Relaxed structures: I-42d ZnSiAs2(110) on P-4m2 AlInP2(100) [zincblende (110)]

1 cell of ZnSiAs2(110) on 2 of AlInP2(100), with [1-1-1] along [011]; the film is strained by +4.3% and +1.1% in the plane and −1.5% along its normal. The learned potential PET-MAD placed the film on the substrate, for up to three pairs of terminations. DFT then relaxed up to 6 Å on each side of the interface, with the rest of the substrate held and the rest of the film rigid, and the same atoms of each slab alone.

The interface (10 Al, 24 As, 10 In, 20 P, 12 Si and 12 Zn atoms), relaxed in r2SCAN+rVV10:
88
Lattice="3.9996 5.688 0 -3.9996 5.688 0 0 0 56" pbc="T T F"
P -2.005 3.937 7.135
P 1.995 3.938 7.135
In -0.006 5.266 7.717
In -0.006 10.954 7.717
Al -1.999 8.508 9.223
Al 2.001 8.508 9.223
P 0 1.528 9.273
P 0 7.216 9.273
P -1.999 4.105 11.266
P 2.001 4.105 11.266
In 0.002 5.67 11.313
In 0.002 11.358 11.313
P 0 1.55 13.281
Al -2 2.844 13.281
Al 2 2.844 13.281
P 0 7.238 13.281
In 0 0 15.281
P -2 4.138 15.281
P 2 4.138 15.281
In 0 5.688 15.281
P 0 1.55 17.281
Al -2 2.844 17.281
Al 2 2.844 17.281
P 0 7.238 17.281
In 0 0 19.281
P -2 4.138 19.281
P 2 4.138 19.281
In 0 5.688 19.281
P -0.001 1.547 21.279
P -0.001 7.222 21.309
Al -2.001 8.527 21.274
Al 1.999 8.523 21.261
P -2.022 4.143 23.232
In 0.001 0.033 23.31
P 2.017 4.141 23.267
In -0.007 5.673 23.324
Al -1.94 2.893 25.239
P -0.017 1.54 25.324
Al 1.937 2.852 25.258
P 0.011 7.225 25.388
As -1.965 4.429 27.144
Zn 0.057 0.166 27.206
As 1.959 4.446 27.203
Si -0.073 5.817 27.186
Zn -1.997 3.017 29.122
Si 2 2.98 29.116
As -0.035 7.282 29.073
As 0.037 1.601 29.189
As 2.052 4.443 31.003
Si 0.005 0.157 31.072
As -2.054 4.439 31.117
Zn -0.007 5.841 31.069
As -0.051 1.591 32.966
Si -2.002 2.999 33.01
Zn 1.991 3.006 33.005
As 0.041 7.29 33.059
As -1.957 4.446 34.909
Zn -0.005 0.16 34.962
As 1.951 4.435 35.001
Si 0.002 5.843 34.957
Zn -2.008 3.006 36.9
Si 1.998 2.999 36.905
As -0.051 7.279 36.861
As 0.041 1.602 36.953
As 2.043 4.446 38.803
Si 0.002 0.155 38.852
As -2.049 4.435 38.896
Zn -0.005 5.848 38.857
As -0.051 1.591 40.756
Si -2.002 2.999 40.8
Zn 1.991 3.006 40.795
As 0.041 7.29 40.848
As -1.957 4.446 42.698
Si 0.002 5.843 42.746
Zn -0.005 0.16 42.751
As 1.951 4.435 42.791
As 0.043 1.574 44.726
Zn -1.983 3.002 44.683
Si 1.986 2.995 44.684
As -0.046 7.291 44.657
As 2.024 4.463 46.571
Si 0.008 0.132 46.653
As -2.006 4.461 46.707
Zn 0.025 5.925 46.724
Zn -1.935 8.316 48.144
Si 1.873 8.258 48.086
As -0.112 1.456 48.623
As 0.068 7.172 48.889

The strained slab of I-42d ZnSiAs2(110) alone (24 As, 12 Si and 12 Zn atoms), relaxed in r2SCAN+rVV10:
48
Lattice="3.9996 5.688 0 -3.9996 5.688 0 0 0 35.84" pbc="T T F"
As -1.92 4.317 6.895
As 1.881 4.302 7.197
Si -0.139 5.419 7.742
Zn 0.071 11.119 7.668
Zn -1.955 3.077 9.07
As -0.008 7.325 9.082
As 0.035 1.603 9.226
Si 1.999 2.979 9.152
Si -0.015 0.152 11.121
As -2.056 4.441 11.143
As 2.052 4.417 11.069
Zn 0.021 5.836 11.111
As -0.05 1.588 13.009
Zn 1.993 3.003 13.048
Si -2 2.997 13.053
As 0.042 7.288 13.102
Zn -0.004 0.157 15.005
As -1.955 4.443 14.952
As 1.952 4.433 15.044
Si 0.003 5.84 15
Zn -2.007 3.003 16.943
Si 1.999 2.997 16.948
As -0.05 7.276 16.904
As 0.042 1.6 16.996
As 2.045 4.443 18.846
Si 0.003 0.152 18.895
As -2.047 4.433 18.939
Zn -0.004 5.845 18.899
As -0.05 1.588 20.799
Si -2 2.997 20.843
Zn 1.993 3.003 20.838
As 0.042 7.288 20.891
As -1.955 4.443 22.741
Zn -0.004 0.157 22.794
As 1.952 4.433 22.833
Si 0.003 5.84 22.789
Zn -1.982 2.999 24.726
Si 1.987 2.993 24.726
As -0.045 7.288 24.7
As 0.045 1.571 24.769
As 2.025 4.46 26.614
Si 0.009 0.13 26.696
As -2.005 4.458 26.75
Zn 0.026 5.923 26.767
Si 1.875 8.256 28.129
Zn -1.933 8.314 28.187
As -0.111 1.454 28.666
As 0.07 7.169 28.932

The interface (10 Al, 24 As, 10 In, 20 P, 12 Si and 12 Zn atoms), relaxed in r2SCAN+rVV10:
88
Lattice="3.9996 5.688 0 -3.9996 5.688 0 0 0 56" pbc="T T F"
P -0.003 1.447 7.036
P -0.003 7.135 7.036
Al -2.002 8.162 7.71
Al 1.998 8.162 7.71
In 0.002 0.021 9.161
In 0.002 5.709 9.161
P -2 4.163 9.328
P 2 4.163 9.328
P 0.001 1.526 11.248
P 0.001 7.214 11.248
Al -1.999 8.517 11.305
Al 2.001 8.517 11.305
In 0 0 13.277
P -2 4.138 13.277
P 2 4.138 13.277
In 0 5.688 13.277
P 0 1.55 15.276
Al -2 2.844 15.276
Al 2 2.844 15.276
P 0 7.238 15.276
In 0 0 17.276
P -2 4.138 17.276
P 2 4.138 17.276
In 0 5.688 17.276
P 0 1.55 19.276
Al -2 2.844 19.276
Al 2 2.844 19.276
P 0 7.238 19.276
P -2.004 4.147 21.251
P 1.998 4.136 21.292
In -0.003 5.69 21.282
In 3.997 5.688 21.273
Al -2.004 2.863 23.246
P -0.02 1.553 23.265
P 0.008 7.233 23.294
Al -2.007 8.507 23.284
P -2.024 4.138 25.212
P 2.01 4.149 25.308
In -3.952 5.723 25.287
In -0.06 5.678 25.296
Si 1.919 2.942 27.247
Zn -1.943 3.001 27.249
As 0.029 1.587 27.359
As -0.048 7.31 27.383
As 1.957 4.441 29.12
Si -0.011 5.816 29.241
Zn 0.007 0.138 29.283
As -1.964 4.427 29.262
Zn 1.991 3.003 31.138
As 0.043 7.278 31.121
As -0.054 1.592 31.234
Si -2.002 2.984 31.162
Si -0.005 0.141 33.108
As -2.054 4.421 33.064
Zn -0.012 5.835 33.103
As 2.037 4.432 33.156
As 0.04 1.588 35.006
Zn -2.009 2.989 35.059
Si 1.998 2.985 35.054
As -0.052 7.265 35.099
Zn -0.012 0.147 36.998
As 1.945 4.421 36.958
Si -0.005 5.829 37.002
As -1.962 4.432 37.051
Si -2.002 2.984 38.949
As 0.04 7.276 38.901
As -0.052 1.577 38.993
Zn 1.991 2.989 38.954
Si -0.005 0.141 40.897
As -2.054 4.421 40.853
As 2.037 4.432 40.946
Zn -0.012 5.835 40.892
As 0.04 1.588 42.795
Zn -2.009 2.989 42.849
Si 1.998 2.985 42.844
As -0.052 7.265 42.888
Zn 0.014 0.144 44.78
As -1.96 4.403 44.824
As 1.95 4.433 44.754
Si -0.017 5.825 44.781
As 0.02 7.292 46.669
As -0.01 1.603 46.804
Si -1.995 2.962 46.75
Zn 2.021 3.067 46.822
Zn 0.062 5.458 48.242
Si -0.13 11.088 48.184
As -2.115 4.286 48.72
As 2.065 4.314 48.986
